Relaxed structures: Pnma MoO3(100) on Cmce P(010)

6 cells of MoO3(100) on 6 of P(010), with [001] along [20-1]; the film is strained by +3.1% and −0.6% in the plane and −0.9% along its normal. The learned potential PET-MAD placed the film on the substrate, for up to three pairs of terminations. DFT then relaxed up to 6 Å on each side of the interface, with the rest of the substrate held and the rest of the film rigid, and the same atoms of each slab alone.

The strained slab of Pnma MoO3(100) alone (36 Mo and 108 O atoms), relaxed in r2SCAN+rVV10:
144
Lattice="6.5743 4.4837 0 -6.5743 8.9673 0 0 0 33.6" pbc="T T F"
O 1.827 2.79 7.04
O 5.116 5.031 7.041
O -0.363 5.779 7.04
O 2.924 8.02 7.041
O -2.555 8.769 7.041
O 0.732 11.009 7.04
Mo 1.66 2.67 8.694
Mo 4.948 4.911 8.694
Mo -0.531 5.659 8.694
Mo 2.757 7.9 8.694
Mo -2.722 8.648 8.694
Mo 0.565 10.889 8.694
O 0.237 1.689 8.882
O 3.524 3.93 8.885
O -1.955 4.679 8.884
O 1.333 6.92 8.883
O -4.146 7.668 8.884
O -0.859 9.909 8.883
O 0.825 4.353 9.217
O 4.113 6.594 9.217
O -1.366 7.342 9.217
O 1.922 9.583 9.217
O -3.558 10.331 9.217
O -0.27 12.572 9.217
O 1.961 2.881 11.007
O 5.247 5.123 11.008
O -0.231 5.87 11.007
O 3.056 8.113 11.007
O -2.422 8.859 11.007
O 0.865 11.102 11.007
O -0.739 3.299 11.334
O 2.549 5.54 11.334
O -2.93 6.288 11.333
O 0.357 8.529 11.334
O -5.121 9.277 11.333
O -1.834 11.519 11.333
Mo 1.128 4.564 11.525
Mo 4.415 6.806 11.525
Mo -1.063 7.554 11.525
Mo 2.224 9.796 11.525
Mo -3.255 10.543 11.525
Mo 0.032 12.785 11.525
O 0.961 4.447 13.184
O 4.248 6.689 13.184
O -1.231 7.436 13.184
O 2.056 9.678 13.184
O -3.422 10.425 13.184
O -0.135 12.667 13.184
O 0.397 1.825 13.777
O 3.684 4.067 13.777
O -1.794 4.814 13.777
O 1.493 7.056 13.777
O -3.986 7.803 13.777
O -0.699 10.045 13.777
Mo 0.562 1.955 15.439
Mo 3.849 4.197 15.439
Mo -1.63 4.944 15.439
Mo 1.657 7.186 15.439
Mo -3.821 7.933 15.439
Mo -0.534 10.175 15.439
O 1.966 2.958 15.633
O 5.253 5.2 15.633
O -0.226 5.947 15.633
O 3.061 8.189 15.633
O -2.417 8.936 15.633
O 0.87 11.178 15.633
O -0.802 3.27 15.957
O 2.485 5.512 15.957
O -2.993 6.259 15.957
O 0.294 8.501 15.957
O -5.185 9.248 15.957
O -1.898 11.49 15.957
O 0.279 1.76 17.75
O 3.567 4.002 17.75
O -1.912 4.749 17.75
O 1.375 6.991 17.75
O -4.103 7.738 17.75
O -0.816 9.98 17.75
O 0.795 4.317 18.074
O 4.082 6.559 18.074
O -1.396 7.306 18.074
O 1.891 9.548 18.074
O -3.588 10.296 18.074
O -0.3 12.537 18.074
Mo -1.082 3.071 18.269
Mo 2.205 5.313 18.269
Mo -3.273 6.06 18.269
Mo 0.014 8.302 18.269
Mo -5.465 9.049 18.269
Mo -2.177 11.291 18.269
O -0.913 3.196 19.931
O 2.374 5.438 19.931
O -3.104 6.185 19.931
O 0.183 8.427 19.931
O -5.296 9.174 19.931
O -2.009 11.416 19.931
O 1.804 2.82 20.519
O 5.091 5.062 20.519
O -0.387 5.809 20.519
O 2.9 8.051 20.519
O -2.579 8.798 20.519
O 0.708 11.04 20.519
Mo 1.645 2.705 22.18
Mo 4.932 4.947 22.18
Mo -0.546 5.694 22.18
Mo 2.741 7.936 22.18
Mo -2.738 8.684 22.18
Mo 0.55 10.925 22.18
O 0.223 1.731 22.379
O 3.51 3.973 22.379
O -1.968 4.72 22.379
O 1.319 6.962 22.379
O -4.16 7.709 22.379
O -0.873 9.951 22.379
O 0.81 4.388 22.696
O 4.097 6.629 22.696
O -1.382 7.377 22.696
O 1.906 9.618 22.696
O -3.573 10.366 22.696
O -0.286 12.608 22.696
O 1.921 2.902 24.495
O 5.208 5.143 24.495
O -0.27 5.891 24.495
O 3.017 8.133 24.495
O -2.462 8.88 24.495
O 0.826 11.122 24.495
O -0.776 3.324 24.84
O 2.511 5.565 24.84
O -2.968 6.313 24.84
O 0.32 8.554 24.84
O -5.159 9.302 24.84
O -1.872 11.543 24.84
Mo 1.089 4.582 25.027
Mo 4.376 6.824 25.027
Mo -1.102 7.571 25.027
Mo 2.185 9.813 25.027
Mo -3.294 10.56 25.027
Mo -0.007 12.802 25.027
O 0.918 4.459 26.679
O 4.205 6.701 26.679
O -1.273 7.448 26.679
O 2.014 9.69 26.679
O -3.464 10.437 26.679
O -0.177 12.679 26.679
